Relaxed structures from a DFT study of these cases:
- an inhibitor layer of pentanenitrile (bound by BuCN → C5H8N* + ½ H2) on bare Cu(111)
- a full inhibitor layer of pentanenitrile (bound by BuCN → C5H8N* + ½ H2) on bare Cu(111)

They can include metastable forms and reference structures, such as a clean host or a free molecule. Learned potentials proposed many of the starting structures, and made any amorphous part.

A slab (C40Cu108H64N8), relaxed in r2SCAN+rVV10 with the first 54 atoms held:
220
Lattice="13.0813 0 0 -6.5407 11.3288 0 0 0 27.5" pbc="T T F"
Cu 2.907 0 6
Cu 7.267 0 6
Cu 11.628 0 6
Cu 0.727 1.259 6
Cu 5.087 1.259 6
Cu 9.448 1.259 6
Cu -1.454 2.518 6
Cu 2.907 2.518 6
Cu 7.267 2.518 6
Cu 0.727 3.776 6
Cu 5.087 3.776 6
Cu 9.448 3.776 6
Cu -1.454 5.035 6
Cu 2.907 5.035 6
Cu 7.267 5.035 6
Cu -3.634 6.294 6
Cu 0.727 6.294 6
Cu 5.087 6.294 6
Cu -1.454 7.553 6
Cu 2.907 7.553 6
Cu 7.267 7.553 6
Cu -3.634 8.811 6
Cu 0.727 8.811 6
Cu 5.087 8.811 6
Cu -5.814 10.07 6
Cu -1.453 10.07 6
Cu 2.907 10.07 6
Cu 1.454 0 8.055
Cu 5.814 0 8.055
Cu 10.174 0 8.055
Cu -0.727 1.259 8.055
Cu 3.634 1.259 8.055
Cu 7.994 1.259 8.055
Cu 1.454 2.518 8.055
Cu 5.814 2.518 8.055
Cu 10.174 2.518 8.055
Cu -0.727 3.776 8.055
Cu 3.634 3.776 8.055
Cu 7.994 3.776 8.055
Cu -2.907 5.035 8.055
Cu 1.454 5.035 8.055
Cu 5.814 5.035 8.055
Cu -0.727 6.294 8.055
Cu 3.634 6.294 8.055
Cu 7.994 6.294 8.055
Cu -2.907 7.553 8.055
Cu 1.454 7.553 8.055
Cu 5.814 7.553 8.055
Cu -5.087 8.811 8.055
Cu -0.727 8.811 8.055
Cu 3.634 8.811 8.055
Cu -2.907 10.07 8.055
Cu 1.454 10.07 8.055
Cu 5.814 10.07 8.055
Cu 2.164 1.25 10.126
Cu 6.521 1.251 10.111
Cu 10.88 1.251 10.107
Cu 0.005 2.511 10.108
Cu 4.362 2.518 10.111
Cu 8.722 2.519 10.109
Cu 10.91 3.749 10.101
Cu 2.191 3.751 10.105
Cu 6.55 3.758 10.103
Cu -0.008 5.03 10.102
Cu 4.351 5.032 10.101
Cu 8.712 5.03 10.102
Cu -2.19 6.284 10.082
Cu 2.174 6.297 10.099
Cu 6.537 6.304 10.101
Cu 0.017 7.529 10.139
Cu 4.364 7.533 10.142
Cu 8.717 7.52 10.132
Cu -2.189 8.801 10.06
Cu 2.169 8.801 10.075
Cu 6.537 8.803 10.07
Cu -4.376 10.071 10.117
Cu 0.004 10.062 10.108
Cu 4.343 10.062 10.128
Cu -2.191 11.325 10.081
Cu 2.17 11.311 10.101
Cu 6.533 11.31 10.103
Cu 11.608 2.531 12.15
Cu 0.726 3.769 12.113
Cu 5.085 3.776 12.114
Cu 9.44 3.769 12.118
Cu -1.429 5.038 12.108
Cu 2.927 5.044 12.115
Cu 7.298 5.051 12.112
Cu -1.458 7.585 12.096
Cu 2.933 7.562 12.132
Cu -3.586 8.813 12.109
Cu 5.091 8.845 12.14
Cu -1.464 10.043 12.098
Cu 0.674 11.299 12.134
Cu 5.049 11.312 12.135
Cu 0.748 1.236 12.177
Cu 5.086 1.236 12.157
Cu 9.447 1.239 12.156
Cu 2.889 2.54 12.174
Cu 7.237 2.54 12.16
Cu -3.642 6.348 12.219
Cu 0.673 6.314 12.214
Cu 5.061 6.314 12.195
Cu 7.321 7.577 12.155
Cu 0.681 8.828 12.182
Cu -5.787 10.071 12.168
Cu 2.887 10.069 12.17
Cu -3.636 11.268 12.154
N -2.852 5.078 13.529
N -0.68 1.388 13.564
N 3.681 1.41 13.578
N 8.026 1.383 13.554
N 1.572 5.201 13.585
N 5.934 5.203 13.574
N 2.174 8.711 13.575
N 6.476 8.717 13.575
C 3.54 0.979 14.71
C 7.878 1.024 14.71
C 12.223 1.14 14.745
C -2.592 4.815 14.691
C 1.83 4.79 14.704
C 6.188 4.823 14.704
C 2.011 8.497 14.762
C 6.363 8.584 14.78
C 3.402 0.502 15.931
C 2.147 4.278 15.877
C 6.508 4.357 15.895
C -2.242 4.551 15.931
C 7.733 0.637 15.961
C 12.038 0.877 16.023
C 1.817 8.226 16.038
H 1.823 3.255 16.053
H 6.196 3.337 16.108
C 6.22 8.394 16.076
H -3.745 10.937 16.052
H 0.629 11.053 16.138
H -1.227 6.412 16.198
H 10.58 3.576 16.331
H 1.096 7.444 16.267
H 4.959 11.291 16.264
H 5.571 7.571 16.368
H 3.356 5.91 16.546
H 7.636 6.06 16.517
H 4.655 1.976 16.821
H 8.823 2.285 16.753
H -0.169 2.684 16.751
C -1.497 5.533 16.794
H 3.004 9.821 16.813
H -5.848 10.146 16.768
C 2.969 4.963 16.936
C 7.294 5.108 16.935
C 4.126 1.067 17.122
C 8.409 1.336 17.11
C -0.427 1.691 17.131
H -0.55 5.08 17.118
H 3.845 4.342 17.163
H 8.201 4.541 17.181
C 2.575 8.876 17.163
C 6.937 9.165 17.153
H 9.268 0.741 17.447
H 0.521 1.23 17.442
H 7.868 8.651 17.44
H 4.9 0.36 17.45
H 3.43 8.25 17.458
H -3.217 6.458 17.686
H 2.476 2.124 18.003
H 6.658 2.219 17.989
H 1.357 5.892 18.008
C -2.296 5.972 18.021
H 5.623 5.971 17.972
H 10.828 2.324 18.081
H 0.861 9.758 18.116
H 5.177 9.913 18.129
C 2.187 5.213 18.228
C 6.5 5.364 18.217
C 3.215 1.377 18.307
C 7.499 1.598 18.306
C 11.764 1.835 18.362
H -1.189 7.798 18.383
C 1.705 9.118 18.393
C 6.07 9.341 18.397
H 2.651 0.474 18.567
H 7.064 0.651 18.644
H 1.729 4.271 18.551
H 6.106 4.41 18.588
H -2.608 5.081 18.58
H 11.486 0.838 18.724
H 1.27 8.166 18.711
H 5.71 8.357 18.719
C -1.511 6.906 18.928
H 7.733 6.986 18.962
H 8.687 3.209 19.137
H 3.511 6.72 19.06
H -0.435 3.646 19.158
H 4.545 2.782 19.281
C 7.316 6.039 19.31
H -0.614 6.416 19.318
H 2.933 10.688 19.251
H -5.944 11.02 19.255
C 3.036 5.781 19.356
C 3.984 1.875 19.522
C 8.23 2.27 19.46
C -0.646 2.623 19.477
C 2.481 9.737 19.547
C 6.802 10.021 19.543
H 3.831 5.088 19.641
H 8.151 5.411 19.627
H 0.304 2.166 19.77
H -2.108 7.232 19.782
H -5.397 9.449 19.842
H 4.702 1.128 19.869
H 9.028 1.634 19.851
H 3.288 9.078 19.875
H 2.433 5.982 20.244
H 6.703 6.248 20.19
H 7.549 2.498 20.283
H 3.315 2.11 20.352
H -1.28 2.676 20.364
H 1.835 9.93 20.406
H 6.16 10.128 20.419
